Relaxed structures from a DFT study of Ti substituting for Ni at the Σ5 (310)[001] symmetric tilt grain boundary in CsCl-type NiAl

They can include metastable forms and reference structures, such as a clean host or a free molecule. Learned potentials proposed many of the starting structures, and made any amorphous part.

A periodic cell (Al84Ni83Ti, net moment 0.9 μB), relaxed in r2SCAN with the first 24 atoms held:
168
Lattice="8.5913 0 0 0 9.056 0 0 0 26.1439" pbc="T T T"
Ni 0 1.01 0
Ni 2.864 1.01 0
Ni 5.728 1.01 0
Al 1.432 5.395 0
Al 4.296 5.395 0
Al 7.159 5.395 0
Ni 0 7.196 1.179
Ni 2.864 7.196 1.179
Ni 5.728 7.196 1.179
Al 1.432 2.71 1.275
Al 4.296 2.71 1.275
Al 7.159 2.71 1.275
Al 1.432 0.002 1.853
Al 4.296 0.002 1.853
Al 7.159 0.002 1.853
Al 1.432 0.002 24.291
Al 4.296 0.002 24.291
Al 7.159 0.002 24.291
Al 1.432 2.71 24.869
Al 4.296 2.71 24.869
Al 7.159 2.71 24.869
Ni 0 7.196 24.965
Ni 2.864 7.196 24.965
Ni 5.728 7.196 24.965
Ni 0 4.575 2.006
Ni 2.861 4.579 2.011
Ni 5.731 4.579 2.011
Al 1.428 6.36 2.909
Al 4.296 6.361 2.903
Al 7.164 6.36 2.909
Ni 0 1.786 2.969
Ni 2.853 1.793 2.965
Ni 5.739 1.792 2.966
Ni 0.001 8.207 3.727
Ni 2.855 8.208 3.727
Ni 5.738 8.208 3.728
Al 4.297 3.648 3.845
Al 1.427 3.648 3.858
Al 7.166 3.648 3.858
Al 4.296 0.949 4.71
Ni 0.001 5.494 4.729
Ni 2.861 5.481 4.701
Ni 5.733 5.482 4.701
Al 1.423 0.935 4.75
Al 7.169 0.934 4.75
Al 4.296 7.318 5.547
Al 1.429 7.327 5.583
Al 7.165 7.327 5.583
Ni 0.001 2.744 5.707
Ni 2.867 2.744 5.69
Ni 5.727 2.743 5.69
Ni 2.913 0.063 6.492
Ni 5.68 0.061 6.491
Al 1.429 4.613 6.523
Al 4.297 4.58 6.497
Al 7.166 4.613 6.523
Ni 0.001 0.086 6.581
Ni 2.913 6.421 7.342
Ni 5.679 6.421 7.34
Al 4.298 1.838 7.537
Al 1.466 1.865 7.513
Al 7.128 1.865 7.513
Ni 0.003 6.473 7.451
Al 1.557 8.248 8.248
Al 7.038 8.246 8.247
Ni 0.002 3.741 8.329
Ni 2.869 3.768 8.307
Ni 5.726 3.77 8.306
Al 4.298 8.263 8.398
Al 1.452 5.598 9.238
Al 4.298 5.596 9.231
Al 7.144 5.598 9.237
Ni 0.002 0.99 9.334
Ni 2.797 0.879 9.541
Ni 5.802 0.876 9.544
Al 4.299 2.824 10.041
Al 1.46 2.867 10.101
Al 7.136 2.868 10.101
Ni 2.867 7.438 10.264
Ni 5.731 7.437 10.265
Ti 0.001 7.826 10.272
Ni 0.003 4.646 11.031
Ni 2.901 4.635 11.03
Ni 5.696 4.636 11.03
Al 4.298 0.152 11.535
Ni 0.002 2.12 11.787
Ni 2.946 2.19 11.847
Ni 5.652 2.191 11.847
Al 1.474 6.389 11.914
Al 4.298 6.415 11.894
Al 7.123 6.388 11.915
Al 1.555 0.301 11.961
Al 7.042 0.301 11.965
Al 1.431 3.656 13.109
Al 7.168 3.656 13.109
Al 4.3 3.708 13.158
Ni 0.004 7.891 13.246
Ni 2.933 7.902 13.338
Ni 5.664 7.902 13.339
Ni 0.004 1.621 14.149
Ni 2.856 1.623 14.168
Ni 5.745 1.622 14.168
Al 1.451 6.18 14.45
Al 4.3 6.166 14.458
Al 7.149 6.18 14.45
Ni 0.004 4.326 15.127
Al 1.437 8.901 15.055
Al 4.299 8.919 15.094
Al 7.162 8.901 15.055
Ni 2.862 4.305 15.153
Ni 5.736 4.304 15.154
Al 1.427 2.54 15.957
Al 4.299 2.536 15.965
Al 7.171 2.541 15.957
Ni 0.004 7.159 16.098
Ni 2.874 7.153 16.139
Ni 5.725 7.153 16.139
Ni 0.003 0.768 16.859
Ni 2.857 0.775 16.874
Ni 5.742 0.774 16.874
Al 1.432 5.298 16.982
Al 4.299 5.292 16.99
Al 7.166 5.298 16.982
Ni 0.003 3.47 17.796
Ni 2.861 3.464 17.796
Ni 5.736 3.464 17.796
Al 1.428 8.057 17.873
Al 4.299 8.063 17.883
Al 7.169 8.057 17.873
Al 1.429 1.686 18.702
Al 4.298 1.688 18.702
Al 7.167 1.685 18.702
Ni 0.003 6.255 18.8
Ni 2.863 6.259 18.795
Ni 5.733 6.259 18.795
Al 1.433 4.427 19.62
Al 4.298 4.427 19.619
Al 7.162 4.427 19.62
Ni 0.002 8.968 19.676
Ni 2.862 8.973 19.67
Ni 5.733 8.973 19.67
Ni 0.002 2.623 20.492
Ni 2.864 2.623 20.487
Ni 5.731 2.623 20.487
Al 1.434 7.191 20.587
Al 4.297 7.192 20.584
Al 7.161 7.191 20.587
Al 1.433 0.839 21.44
Al 4.297 0.839 21.437
Al 7.16 0.839 21.44
Ni 0.001 5.375 21.431
Ni 2.865 5.376 21.426
Ni 5.729 5.376 21.426
Al 1.434 3.58 22.303
Al 4.297 3.58 22.301
Al 7.16 3.58 22.303
Ni 0.001 8.134 22.421
Ni 2.865 8.134 22.421
Ni 5.728 8.134 22.421
Ni 0 1.747 23.19
Ni 2.865 1.746 23.189
Ni 5.726 1.746 23.188
Al 1.433 6.309 23.242
Al 4.296 6.309 23.241
Al 7.159 6.309 23.242
Ni 0 4.556 24.139
Ni 2.865 4.556 24.139
Ni 5.726 4.556 24.139

A slab (Al84Ni83Ti, net moment 3.2 μB), relaxed in r2SCAN with the first 24 atoms held:
168
Lattice="8.5913 0 0 0 9.056 0 0 0 38.56" pbc="T T F"
Al 1.433 8.987 15.665
Al 4.297 8.987 15.665
Al 7.16 8.987 15.665
Al 1.433 2.622 16.239
Al 4.297 2.622 16.239
Al 7.16 2.622 16.239
Ni 0.001 7.125 16.329
Ni 2.865 7.125 16.329
Ni 5.728 7.125 16.329
Ni 0.001 0.925 17.533
Ni 2.865 0.925 17.533
Ni 5.728 0.925 17.533
Al 1.433 5.325 17.505
Al 4.297 5.325 17.505
Al 7.16 5.325 17.505
Ni 0.001 7.131 18.692
Ni 2.865 7.131 18.692
Ni 5.728 7.131 18.692
Al 1.433 2.632 18.786
Al 4.297 2.632 18.786
Al 7.16 2.632 18.786
Al 1.433 8.985 19.389
Al 4.297 8.985 19.389
Al 7.16 8.985 19.389
Ti -0.001 4.935 6.183
Al 1.437 8.826 6.495
Al 4.299 8.801 6.499
Al 7.161 8.825 6.495
Ni 2.824 4.542 6.635
Ni 5.772 4.542 6.636
Al 1.435 2.708 7.239
Al 4.298 2.71 7.239
Al 7.162 2.708 7.239
Ni 2.841 7.115 7.377
Ni 5.757 7.114 7.375
Ni 0.003 7.152 7.417
Ni 0.003 0.862 8.133
Ni 2.876 0.859 8.127
Ni 5.722 0.859 8.127
Al 4.298 5.375 8.314
Al 1.448 5.363 8.376
Al 7.149 5.363 8.376
Ni 0.003 3.506 9.163
Ni 2.886 3.499 9.207
Ni 5.71 3.499 9.208
Al 1.449 8.081 9.176
Al 4.299 8.062 9.154
Al 7.148 8.081 9.176
Al 1.439 1.694 10.011
Al 4.298 1.679 10.018
Al 7.157 1.694 10.011
Ni 0.002 6.297 10.163
Ni 2.875 6.281 10.16
Ni 5.721 6.281 10.16
Al 1.433 4.434 10.985
Al 4.298 4.435 10.988
Al 7.163 4.433 10.985
Ni 0.002 8.96 10.992
Ni 2.871 8.956 10.997
Ni 5.726 8.956 10.997
Ni 0.003 2.599 11.82
Ni 2.866 2.598 11.838
Ni 5.729 2.598 11.838
Al 1.435 7.181 11.941
Al 4.298 7.181 11.945
Al 7.16 7.181 11.941
Al 1.433 0.807 12.775
Al 4.298 0.806 12.78
Al 7.162 0.807 12.775
Ni 0.002 5.355 12.796
Ni 2.864 5.351 12.797
Ni 5.731 5.351 12.797
Al 1.431 3.536 13.659
Al 4.298 3.537 13.662
Al 7.164 3.536 13.659
Ni 0.002 8.097 13.778
Ni 2.865 8.098 13.78
Ni 5.73 8.098 13.78
Ni 0.001 1.69 14.534
Ni 2.863 1.692 14.535
Ni 5.73 1.693 14.534
Al 1.433 6.257 14.605
Al 4.297 6.257 14.605
Al 7.161 6.257 14.605
Ni 0.001 4.484 15.502
Ni 2.865 4.484 15.501
Ni 5.729 4.484 15.501
Ni 0.001 4.506 19.5
Ni 2.865 4.506 19.498
Ni 5.729 4.506 19.498
Al 1.433 6.27 20.427
Al 4.297 6.27 20.427
Al 7.161 6.27 20.427
Ni 0.001 1.698 20.486
Ni 2.865 1.698 20.488
Ni 5.728 1.698 20.488
Al 1.434 3.562 21.346
Al 4.297 3.563 21.345
Al 7.161 3.562 21.346
Ni 0.002 8.091 21.275
Ni 2.865 8.091 21.275
Ni 5.729 8.091 21.275
Ni 0.002 5.37 22.235
Ni 2.866 5.371 22.235
Ni 5.73 5.371 22.235
Al 1.433 0.814 22.254
Al 4.297 0.814 22.254
Al 7.161 0.814 22.254
Ni 0.002 2.644 23.149
Ni 2.866 2.645 23.15
Ni 5.73 2.644 23.15
Al 1.434 7.18 23.13
Al 4.298 7.18 23.13
Al 7.162 7.18 23.13
Al 1.434 4.463 24.048
Al 4.298 4.463 24.048
Al 7.162 4.463 24.048
Ni 0.003 8.975 24.059
Ni 2.866 8.975 24.059
Ni 5.73 8.974 24.059
Al 1.435 1.743 24.945
Al 4.299 1.742 24.945
Al 7.162 1.743 24.945
Ni 0.003 6.265 24.961
Ni 2.867 6.265 24.961
Ni 5.731 6.265 24.961
Ni 0.003 3.556 25.851
Ni 2.867 3.556 25.85
Ni 5.731 3.556 25.85
Al 1.435 8.072 25.861
Al 4.299 8.072 25.861
Al 7.163 8.072 25.861
Ni 0.003 0.859 26.746
Ni 2.867 0.858 26.746
Ni 5.731 0.858 26.746
Al 1.435 5.347 26.796
Al 4.299 5.347 26.795
Al 7.163 5.347 26.796
Al 1.436 2.676 27.666
Al 4.3 2.676 27.666
Al 7.163 2.676 27.666
Ni 0.004 7.143 27.661
Ni 2.868 7.143 27.661
Ni 5.731 7.143 27.661
Al 1.436 8.982 28.52
Al 4.3 8.982 28.52
Al 7.163 8.982 28.52
Ni 0.004 4.466 28.675
Ni 2.868 4.466 28.675
Ni 5.731 4.466 28.675
Ni 0.004 1.723 29.398
Ni 2.868 1.723 29.398
Ni 5.731 1.723 29.398
Al 1.436 6.288 29.569
Al 4.3 6.288 29.569
Al 7.163 6.288 29.569
Ni 0.004 8.128 30.229
Ni 2.868 8.128 30.229
Ni 5.731 8.128 30.229
Al 1.436 3.506 30.441
Al 4.3 3.506 30.442
Al 7.163 3.506 30.441
Al 1.436 0.706 31.291
Al 4.3 0.706 31.291
Al 7.164 0.706 31.291
Ni 0.004 2.456 32.028
Ni 2.868 2.456 32.028
Ni 5.732 2.456 32.028

A slab (Al84Ni83Ti, net moment 2.6 μB), relaxed in r2SCAN with the first 24 atoms held:
168
Lattice="8.5913 0 0 0 9.056 0 0 0 38.56" pbc="T T F"
Al 1.433 8.987 15.665
Al 4.297 8.987 15.665
Al 7.16 8.987 15.665
Al 1.433 2.622 16.239
Al 4.297 2.622 16.239
Al 7.16 2.622 16.239
Ni 0.001 7.125 16.329
Ni 2.865 7.125 16.329
Ni 5.728 7.125 16.329
Ni 0.001 0.925 17.533
Ni 2.865 0.925 17.533
Ni 5.728 0.925 17.533
Al 1.433 5.325 17.505
Al 4.297 5.325 17.505
Al 7.16 5.325 17.505
Ni 0.001 7.131 18.692
Ni 2.865 7.131 18.692
Ni 5.728 7.131 18.692
Al 1.433 2.632 18.786
Al 4.297 2.632 18.786
Al 7.16 2.632 18.786
Al 1.433 8.985 19.389
Al 4.297 8.985 19.389
Al 7.16 8.985 19.389
Al 1.489 9.017 6.442
Al 7.107 9.018 6.442
Al 4.298 8.866 6.49
Ni 2.787 4.617 6.612
Ni 5.808 4.618 6.612
Ni 0.004 4.491 6.703
Ti 0.001 6.881 6.809
Al 4.298 2.794 7.242
Al 1.496 2.711 7.297
Al 7.1 2.712 7.296
Ni 2.832 7.181 7.332
Ni 5.765 7.18 7.331
Ni 0.003 0.9 8.15
Ni 2.913 0.903 8.153
Ni 5.682 0.904 8.152
Al 4.298 5.408 8.273
Al 1.487 5.331 8.397
Al 7.109 5.331 8.397
Al 1.42 8.075 9.097
Al 4.298 8.071 9.143
Al 7.176 8.075 9.096
Ni 0.002 3.483 9.217
Ni 2.903 3.515 9.243
Ni 5.693 3.515 9.244
Al 1.446 1.696 10.032
Al 7.149 1.696 10.031
Al 4.298 1.688 10.053
Ni 0.002 6.292 10.098
Ni 2.886 6.287 10.162
Ni 5.707 6.287 10.162
Al 1.436 4.439 11.001
Al 4.297 4.45 11.009
Al 7.16 4.439 11.001
Ni 2.856 8.94 10.972
Ni 5.74 8.939 10.971
Ni 0.001 8.955 10.951
Ni 0.002 2.603 11.839
Ni 2.867 2.601 11.861
Ni 5.729 2.601 11.861
Al 1.428 7.181 11.922
Al 4.297 7.187 11.946
Al 7.167 7.18 11.922
Al 1.429 0.8 12.765
Al 4.297 0.797 12.769
Al 7.165 0.801 12.765
Ni 0.002 5.368 12.786
Ni 2.863 5.363 12.809
Ni 5.732 5.363 12.809
Al 1.43 3.542 13.668
Al 4.297 3.542 13.672
Al 7.165 3.542 13.668
Ni 0.002 8.096 13.772
Ni 2.86 8.096 13.774
Ni 5.735 8.096 13.773
Ni 0.001 1.69 14.527
Ni 2.863 1.69 14.528
Ni 5.731 1.69 14.527
Al 1.43 6.261 14.606
Al 4.297 6.263 14.61
Al 7.164 6.261 14.606
Ni 0.001 4.487 15.513
Ni 2.864 4.489 15.506
Ni 5.731 4.489 15.505
Ni 0.002 4.506 19.499
Ni 2.865 4.506 19.5
Ni 5.729 4.506 19.5
Al 1.433 6.271 20.427
Al 4.297 6.27 20.427
Al 7.161 6.271 20.427
Ni 0.001 1.699 20.487
Ni 2.865 1.699 20.488
Ni 5.729 1.699 20.488
Al 1.433 3.563 21.346
Al 4.297 3.563 21.346
Al 7.161 3.563 21.346
Ni 0.002 8.091 21.275
Ni 2.865 8.091 21.275
Ni 5.729 8.091 21.275
Ni 0.002 5.371 22.235
Ni 2.866 5.371 22.235
Ni 5.73 5.371 22.235
Al 1.433 0.814 22.254
Al 4.297 0.814 22.254
Al 7.161 0.814 22.254
Ni 0.003 2.645 23.149
Ni 2.866 2.644 23.149
Ni 5.73 2.644 23.149
Al 1.434 7.181 23.131
Al 4.298 7.18 23.131
Al 7.162 7.181 23.131
Al 1.435 4.463 24.049
Al 4.298 4.463 24.048
Al 7.162 4.463 24.049
Ni 0.003 8.975 24.059
Ni 2.866 8.975 24.059
Ni 5.73 8.975 24.059
Al 1.435 1.743 24.945
Al 4.299 1.743 24.945
Al 7.162 1.743 24.945
Ni 0.003 6.265 24.962
Ni 2.867 6.265 24.961
Ni 5.73 6.265 24.961
Ni 0.003 3.556 25.851
Ni 2.867 3.556 25.851
Ni 5.731 3.556 25.851
Al 1.435 8.072 25.861
Al 4.299 8.072 25.861
Al 7.163 8.072 25.861
Ni 0.003 0.859 26.746
Ni 2.867 0.859 26.746
Ni 5.731 0.859 26.746
Al 1.435 5.348 26.796
Al 4.299 5.348 26.796
Al 7.163 5.348 26.796
Al 1.436 2.677 27.666
Al 4.3 2.677 27.666
Al 7.163 2.677 27.666
Ni 0.004 7.143 27.661
Ni 2.868 7.143 27.661
Ni 5.731 7.143 27.661
Al 1.436 8.982 28.52
Al 4.3 8.982 28.52
Al 7.163 8.982 28.52
Ni 0.004 4.467 28.676
Ni 2.868 4.467 28.676
Ni 5.732 4.467 28.676
Ni 0.004 1.724 29.398
Ni 2.868 1.724 29.398
Ni 5.731 1.724 29.398
Al 1.436 6.288 29.569
Al 4.3 6.288 29.569
Al 7.163 6.288 29.569
Ni 0.004 8.129 30.23
Ni 2.868 8.129 30.23
Ni 5.731 8.129 30.23
Al 1.436 3.506 30.442
Al 4.3 3.506 30.442
Al 7.163 3.506 30.442
Al 1.436 0.707 31.291
Al 4.3 0.707 31.291
Al 7.164 0.707 31.291
Ni 0.004 2.457 32.029
Ni 2.868 2.457 32.029
Ni 5.732 2.457 32.028

A slab (Al84Ni83Ti, net moment 1.2 μB), relaxed in r2SCAN with the first 24 atoms held:
168
Lattice="8.5913 0 0 0 9.056 0 0 0 38.56" pbc="T T F"
Al 1.433 8.987 15.665
Al 4.297 8.987 15.665
Al 7.16 8.987 15.665
Al 1.433 2.622 16.239
Al 4.297 2.622 16.239
Al 7.16 2.622 16.239
Ni 0.001 7.125 16.329
Ni 2.865 7.125 16.329
Ni 5.728 7.125 16.329
Ni 0.001 0.925 17.533
Ni 2.865 0.925 17.533
Ni 5.728 0.925 17.533
Al 1.433 5.325 17.505
Al 4.297 5.325 17.505
Al 7.16 5.325 17.505
Ni 0.001 7.131 18.692
Ni 2.865 7.131 18.692
Ni 5.728 7.131 18.692
Al 1.433 2.632 18.786
Al 4.297 2.632 18.786
Al 7.16 2.632 18.786
Al 1.433 8.985 19.389
Al 4.297 8.985 19.389
Al 7.16 8.985 19.389
Al 1.434 8.825 6.5
Al 4.298 8.825 6.5
Al 7.162 8.825 6.5
Ni 0.001 4.575 6.643
Ni 2.865 4.574 6.643
Ni 5.729 4.574 6.643
Al 1.434 2.725 7.248
Al 4.298 2.725 7.248
Al 7.161 2.725 7.248
Ni 0.002 7.136 7.399
Ni 2.866 7.136 7.399
Ni 5.73 7.136 7.399
Ni 0.002 0.877 8.125
Ni 2.866 0.877 8.125
Ni 5.73 0.877 8.125
Al 1.434 5.374 8.339
Al 4.298 5.374 8.338
Al 7.161 5.374 8.339
Ni 0.002 3.506 9.209
Ni 2.866 3.506 9.208
Ni 5.73 3.506 9.208
Al 1.434 8.079 9.167
Al 4.298 8.079 9.167
Al 7.162 8.079 9.167
Al 1.434 1.692 10.019
Al 4.298 1.692 10.019
Al 7.162 1.692 10.019
Ni 0.002 6.283 10.15
Ni 2.866 6.284 10.15
Ni 5.729 6.283 10.15
Al 1.434 4.437 10.986
Al 4.298 4.437 10.986
Al 7.161 4.437 10.986
Ni 0.002 8.957 10.995
Ni 2.866 8.957 10.995
Ni 5.729 8.957 10.995
Ni 0.002 2.599 11.845
Ni 2.866 2.599 11.844
Ni 5.73 2.599 11.844
Al 1.434 7.179 11.937
Al 4.297 7.18 11.937
Al 7.161 7.179 11.937
Al 1.433 0.805 12.777
Al 4.297 0.805 12.777
Al 7.161 0.805 12.777
Ni 0.002 5.354 12.795
Ni 2.865 5.354 12.795
Ni 5.729 5.354 12.795
Al 1.434 3.539 13.663
Al 4.297 3.539 13.663
Al 7.161 3.539 13.663
Ni 0.002 8.096 13.777
Ni 2.866 8.096 13.777
Ni 5.729 8.096 13.777
Ni 0.001 1.693 14.532
Ni 2.865 1.693 14.533
Ni 5.729 1.693 14.533
Al 1.433 6.258 14.605
Al 4.297 6.258 14.604
Al 7.161 6.258 14.605
Ni 0.001 4.486 15.504
Ni 2.865 4.486 15.504
Ni 5.729 4.486 15.504
Ni 0.002 4.506 19.5
Ni 2.866 4.506 19.499
Ni 5.729 4.506 19.499
Al 1.434 6.269 20.427
Al 4.297 6.27 20.428
Al 7.16 6.269 20.427
Ni 0.001 1.698 20.486
Ni 2.865 1.698 20.487
Ni 5.729 1.698 20.487
Al 1.434 3.562 21.346
Al 4.297 3.562 21.347
Al 7.161 3.562 21.347
Ni 0.002 8.09 21.27
Ni 2.865 8.091 21.275
Ni 5.73 8.091 21.275
Ni 0.002 5.37 22.235
Ni 2.866 5.37 22.237
Ni 5.73 5.37 22.236
Al 1.432 0.814 22.253
Al 4.297 0.815 22.254
Al 7.163 0.814 22.254
Al 1.433 7.181 23.128
Al 4.298 7.181 23.128
Al 7.163 7.181 23.128
Ni 0.003 2.644 23.152
Ni 2.865 2.643 23.152
Ni 5.731 2.643 23.152
Al 1.434 4.462 24.05
Al 4.298 4.462 24.05
Al 7.162 4.462 24.05
Ni 0.003 8.975 24.059
Ni 2.864 8.976 24.056
Ni 5.733 8.976 24.056
Al 1.431 1.741 24.949
Al 4.299 1.741 24.947
Al 7.166 1.741 24.949
Ni 0.003 6.266 24.956
Ni 2.866 6.267 24.958
Ni 5.731 6.268 24.958
Ni 0.003 3.556 25.857
Ni 2.866 3.552 25.855
Ni 5.732 3.552 25.855
Al 1.432 8.073 25.861
Al 4.299 8.074 25.854
Al 7.166 8.073 25.861
Ni 2.862 0.855 26.746
Ni 5.736 0.855 26.745
Ni 0.004 0.86 26.769
Al 1.438 5.349 26.79
Al 4.299 5.348 26.787
Al 7.16 5.349 26.79
Ni 2.871 7.146 27.65
Al 1.436 2.673 27.673
Al 4.3 2.668 27.666
Al 7.163 2.673 27.673
Ni 0.004 7.141 27.661
Ni 5.729 7.146 27.651
Al 1.438 8.979 28.529
Al 4.3 8.984 28.513
Al 7.162 8.979 28.529
Ni 0.004 4.474 28.645
Ni 2.881 4.46 28.664
Ni 5.719 4.46 28.663
Ni 0.004 1.726 29.43
Ni 2.878 1.72 29.402
Ni 5.722 1.72 29.402
Al 1.446 6.285 29.558
Al 4.3 6.277 29.562
Al 7.153 6.285 29.558
Ni 0.004 8.108 30.23
Ni 2.89 8.123 30.224
Ni 5.709 8.123 30.224
Al 1.436 3.517 30.418
Al 7.164 3.516 30.417
Al 4.3 3.505 30.476
Al 1.439 0.678 31.29
Al 4.301 0.725 31.317
Al 7.162 0.677 31.29
Ni 2.791 2.456 32.023
Ni 5.809 2.456 32.023
Ti 0.004 2.607 32.542

A slab (Al84Ni83Ti, net moment 2.3 μB), relaxed in r2SCAN with the first 24 atoms held:
168
Lattice="8.5913 0 0 0 9.056 0 0 0 38.56" pbc="T T F"
Al 1.433 8.987 15.665
Al 4.297 8.987 15.665
Al 7.16 8.987 15.665
Al 1.433 2.622 16.239
Al 4.297 2.622 16.239
Al 7.16 2.622 16.239
Ni 0.001 7.125 16.329
Ni 2.865 7.125 16.329
Ni 5.728 7.125 16.329
Ni 0.001 0.925 17.533
Ni 2.865 0.925 17.533
Ni 5.728 0.925 17.533
Al 1.433 5.325 17.505
Al 4.297 5.325 17.505
Al 7.16 5.325 17.505
Ni 0.001 7.131 18.692
Ni 2.865 7.131 18.692
Ni 5.728 7.131 18.692
Al 1.433 2.632 18.786
Al 4.297 2.632 18.786
Al 7.16 2.632 18.786
Al 1.433 8.985 19.389
Al 4.297 8.985 19.389
Al 7.16 8.985 19.389
Ti 7.162 6.14 5.625
Al 1.437 8.836 6.493
Al 4.296 8.836 6.494
Al 7.162 8.88 6.465
Ni 2.866 4.523 6.635
Ni 5.777 4.56 6.643
Ni 8.546 4.56 6.643
Al 4.301 2.689 7.25
Al 1.432 2.689 7.25
Al 7.162 2.682 7.255
Ni 0.025 7.098 7.313
Ni 5.71 7.099 7.314
Ni 2.866 7.147 7.412
Ni 0.007 0.847 8.143
Ni 5.725 0.847 8.143
Ni 2.866 0.86 8.129
Al 1.437 5.366 8.326
Al 4.295 5.367 8.326
Al 7.162 5.369 8.388
Al 7.162 8.061 9.14
Ni 0.009 3.509 9.219
Ni 2.866 3.503 9.204
Ni 5.723 3.509 9.218
Al 1.441 8.073 9.176
Al 4.292 8.073 9.176
Al 1.438 1.687 10.02
Al 4.295 1.687 10.02
Al 7.162 1.69 10.019
Ni 2.866 6.274 10.146
Ni 0.008 6.28 10.167
Ni 5.723 6.28 10.167
Al 1.436 4.435 10.989
Al 4.295 4.435 10.989
Al 7.161 4.436 11.001
Ni 2.865 8.956 11.001
Ni 5.734 8.951 10.98
Ni 8.589 8.951 10.98
Ni 0.004 2.602 11.834
Ni 2.865 2.598 11.839
Ni 5.728 2.602 11.834
Al 1.438 7.181 11.942
Al 4.293 7.182 11.942
Al 7.161 7.179 11.939
Al 1.431 0.803 12.775
Al 4.3 0.804 12.775
Al 7.161 0.806 12.771
Ni 2.865 5.349 12.795
Ni 0.005 5.359 12.8
Ni 5.726 5.358 12.8
Al 1.433 3.537 13.664
Al 4.298 3.537 13.663
Al 7.161 3.537 13.662
Ni 0 8.096 13.777
Ni 2.866 8.1 13.779
Ni 5.731 8.096 13.777
Ni 0.001 1.691 14.53
Ni 2.865 1.693 14.534
Ni 5.729 1.692 14.53
Al 1.435 6.259 14.606
Al 4.295 6.259 14.606
Al 7.16 6.258 14.607
Ni 0.002 4.487 15.502
Ni 2.865 4.484 15.506
Ni 5.728 4.486 15.499
Ni 0.001 4.507 19.501
Ni 2.866 4.505 19.499
Ni 5.729 4.506 19.5
Al 1.434 6.269 20.428
Al 4.297 6.27 20.427
Al 7.16 6.27 20.428
Ni 0.001 1.7 20.488
Ni 2.865 1.699 20.487
Ni 5.728 1.699 20.488
Al 1.435 3.563 21.347
Al 4.297 3.561 21.348
Al 7.16 3.562 21.348
Ni 0.001 8.089 21.271
Ni 2.866 8.091 21.272
Ni 5.729 8.092 21.273
Ni 0.003 5.372 22.242
Ni 2.869 5.37 22.237
Ni 5.727 5.37 22.236
Al 1.432 0.814 22.252
Al 4.297 0.814 22.254
Al 7.163 0.814 22.253
Ni 0.003 2.643 23.148
Al 1.437 7.182 23.127
Al 4.298 7.182 23.129
Al 7.16 7.182 23.128
Ni 2.866 2.639 23.154
Ni 5.73 2.639 23.155
Al 1.437 4.461 24.047
Al 7.159 4.461 24.047
Al 4.298 4.459 24.051
Ni 0.003 8.973 24.057
Ni 2.862 8.98 24.055
Ni 5.734 8.98 24.055
Al 1.425 1.738 24.951
Al 4.298 1.737 24.956
Al 7.173 1.738 24.951
Ni 0.003 6.263 24.951
Ni 2.869 6.266 24.96
Ni 5.728 6.266 24.959
Ni 0.003 3.559 25.838
Al 4.3 8.083 25.846
Ni 2.861 3.548 25.851
Ni 5.736 3.548 25.852
Al 1.435 8.072 25.857
Al 7.163 8.072 25.857
Ni 0.003 0.841 26.788
Ni 2.836 0.861 26.753
Ni 5.762 0.862 26.753
Al 1.44 5.345 26.792
Al 4.3 5.341 26.793
Al 7.158 5.345 26.791
Ni 0.004 7.128 27.636
Ni 2.881 7.152 27.64
Ni 5.719 7.152 27.641
Al 1.422 2.694 27.672
Al 4.299 2.666 27.664
Al 7.178 2.694 27.672
Al 4.3 9.008 28.468
Al 1.399 8.939 28.57
Al 7.2 8.939 28.57
Ni 2.876 4.445 28.673
Ni 5.725 4.444 28.673
Ni 0.003 4.556 28.73
Ni 0.004 1.741 29.392
Ni 2.848 1.708 29.392
Ni 5.752 1.708 29.392
Al 1.464 6.345 29.535
Al 7.136 6.346 29.535
Al 4.3 6.241 29.573
Ni 2.955 8.121 30.185
Ni 5.644 8.121 30.185
Al 1.423 3.531 30.449
Al 4.3 3.458 30.45
Al 7.177 3.531 30.45
Al 1.442 0.594 31.213
Al 7.158 0.595 31.213
Al 4.3 0.692 31.305
Ni 0.005 2.301 31.95
Ni 2.805 2.401 31.999
Ni 5.794 2.401 31.999
